Relaxed structures: K(110) on ZrO2(101) (tetragonal zirconia structure)

The metal film is strained to fit the substrate, and the learned potential PET-MAD placed it. DFT then relaxed the substrate's upper half and the film's two nearest planes, with the rest of the film rigid.

The strained film alone (28 K atoms), relaxed in r2SCAN+rVV10:
28
Lattice="-6.3211 3.5935 0 -6.3211 -17.9674 0 0 0 32.6414" pbc="T T F"
K -8.084 -15.677 15.726
K -9.844 -11.752 15.673
K -5.367 -11.227 15.744
K -7.204 -7.048 15.712
K -4.335 -2.3 15.675
K -6.171 1.788 15.737
K -2.611 -6.448 15.766
K -8.583 -9.296 19.427
K -5.842 -4.623 19.401
K -11.27 -13.857 19.471
K -6.768 -13.381 19.484
K -4.06 -8.76 19.451
K -7.636 -0.507 19.458
K -3.132 0.002 19.465
K -8.153 -15.621 23.3
K -9.959 -11.514 23.3
K -5.444 -11.001 23.3
K -7.25 -6.894 23.3
K -2.735 -6.381 23.3
K -4.541 -2.274 23.3
K -6.347 1.833 23.3
K -11.314 -13.824 27.049
K -6.799 -13.311 27.049
K -8.605 -9.204 27.049
K -4.09 -8.691 27.049
K -5.896 -4.584 27.049
K -7.702 -0.477 27.049
K -3.187 0.036 27.049

The substrate's slab alone (72 O and 36 Zr atoms), relaxed in r2SCAN+rVV10:
108
Lattice="-6.3211 3.5935 0 -6.3211 -17.9674 0 0 0 32.6414" pbc="T T F"
O -7.342 -15.983 5.5
O -7.342 -12.389 5.5
O -7.342 -8.796 5.5
O -7.342 -5.202 5.5
O -7.342 -1.609 5.5
O -1.021 -1.609 5.5
O -10.837 -14.33 5.751
O -10.837 -10.736 5.751
O -4.515 -10.736 5.751
O -4.515 -7.143 5.751
O -4.515 -3.549 5.751
O -4.515 0.044 5.751
Zr -11.81 -12.501 6.36
Zr -5.489 -12.501 6.36
Zr -5.489 -8.908 6.36
Zr -5.489 -5.314 6.36
Zr -5.489 -1.721 6.36
Zr -5.489 1.873 6.36
Zr -8.568 -14.448 6.455
Zr -8.568 -10.854 6.455
Zr -8.568 -7.261 6.455
Zr -8.568 -3.668 6.455
Zr -2.247 -3.667 6.455
Zr -2.247 -0.074 6.455
O -9.403 -16.177 7.049
O -9.403 -12.584 7.049
O -9.403 -8.99 7.049
O -9.403 -5.397 7.049
O -3.082 -5.397 7.049
O -3.082 -1.803 7.049
O -6.687 -14.265 7.276
O -6.687 -10.671 7.276
O -6.687 -7.078 7.276
O -6.687 -3.484 7.276
O -6.687 0.109 7.276
O -0.366 0.109 7.276
O -11.578 -12.48 8.438
O -5.256 -12.48 8.438
O -5.256 -8.887 8.438
O -5.256 -5.293 8.438
O -5.256 -1.7 8.438
O -5.256 1.894 8.438
O -8.82 -14.374 8.737
O -8.82 -10.78 8.737
O -8.82 -7.187 8.737
O -8.82 -3.594 8.737
O -2.499 -3.594 8.737
O -2.499 0 8.737
Zr -6.514 -14.374 9.327
Zr -9.674 -12.577 9.327
Zr -6.514 -10.78 9.327
Zr -9.674 -8.984 9.327
Zr -3.353 -8.984 9.327
Zr -6.514 -7.187 9.327
Zr -3.353 -5.39 9.327
Zr -6.514 -3.594 9.327
Zr -3.353 -1.797 9.327
Zr -6.514 0 9.327
Zr -0.193 0 9.327
Zr -3.353 1.797 9.327
O -7.405 -16.167 9.935
O -7.405 -12.574 9.935
O -7.405 -8.98 9.935
O -7.405 -5.387 9.935
O -7.405 -1.793 9.935
O -1.084 -1.793 9.935
O -10.94 -14.277 10.213
O -10.94 -10.683 10.213
O -4.619 -10.683 10.213
O -4.619 -7.09 10.213
O -4.619 -3.496 10.213
O -4.619 0.097 10.213
O -9.519 -16.064 11.379
O -9.519 -12.471 11.379
O -9.519 -8.877 11.379
O -3.198 -8.877 11.379
O -3.198 -5.284 11.379
O -3.198 -1.69 11.379
O -6.782 -14.375 11.605
O -6.782 -10.781 11.605
O -6.782 -7.188 11.605
O -6.782 -3.595 11.605
O -6.782 -0.001 11.605
O -0.461 -0.001 11.605
Zr -7.636 -16.23 12.194
Zr -7.636 -12.637 12.194
Zr -7.636 -9.043 12.194
Zr -7.636 -5.45 12.194
Zr -7.636 -1.856 12.194
Zr -1.315 -1.856 12.194
Zr -10.716 -14.309 12.296
Zr -10.716 -10.715 12.296
Zr -4.395 -10.715 12.296
Zr -4.395 -7.122 12.296
Zr -4.395 -3.528 12.296
Zr -4.395 0.065 12.296
O -11.684 -12.537 12.909
O -5.363 -12.537 12.909
O -5.363 -8.943 12.909
O -5.363 -5.35 12.909
O -5.363 -1.756 12.909
O -5.363 1.837 12.909
O -8.853 -14.207 13.143
O -8.853 -10.613 13.143
O -8.853 -7.02 13.143
O -2.532 -7.02 13.143
O -2.532 -3.426 13.143
O -2.532 0.167 13.143

The strained film alone (28 K atoms), relaxed in r2SCAN+rVV10:
28
Lattice="-6.3211 3.5935 0 -6.3211 -17.9674 0 0 0 32.6414" pbc="T T F"
K -7.879 -15.635 15.375
K -9.685 -11.529 15.375
K -5.169 -11.015 15.375
K -6.975 -6.908 15.375
K -2.46 -6.395 15.375
K -4.266 -2.288 15.375
K -6.072 1.819 15.375
K -11.039 -13.839 19.124
K -6.524 -13.325 19.124
K -8.33 -9.219 19.124
K -3.815 -8.705 19.124
K -5.621 -4.598 19.124
K -7.427 -0.491 19.124
K -2.912 0.022 19.124
K -7.879 -15.635 22.872
K -9.685 -11.529 22.872
K -5.169 -11.015 22.872
K -6.975 -6.908 22.872
K -2.46 -6.395 22.872
K -4.266 -2.288 22.872
K -6.072 1.819 22.872
K -11.039 -13.839 26.621
K -6.524 -13.325 26.621
K -8.33 -9.219 26.621
K -3.815 -8.705 26.621
K -5.621 -4.598 26.621
K -7.427 -0.491 26.621
K -2.912 0.022 26.621
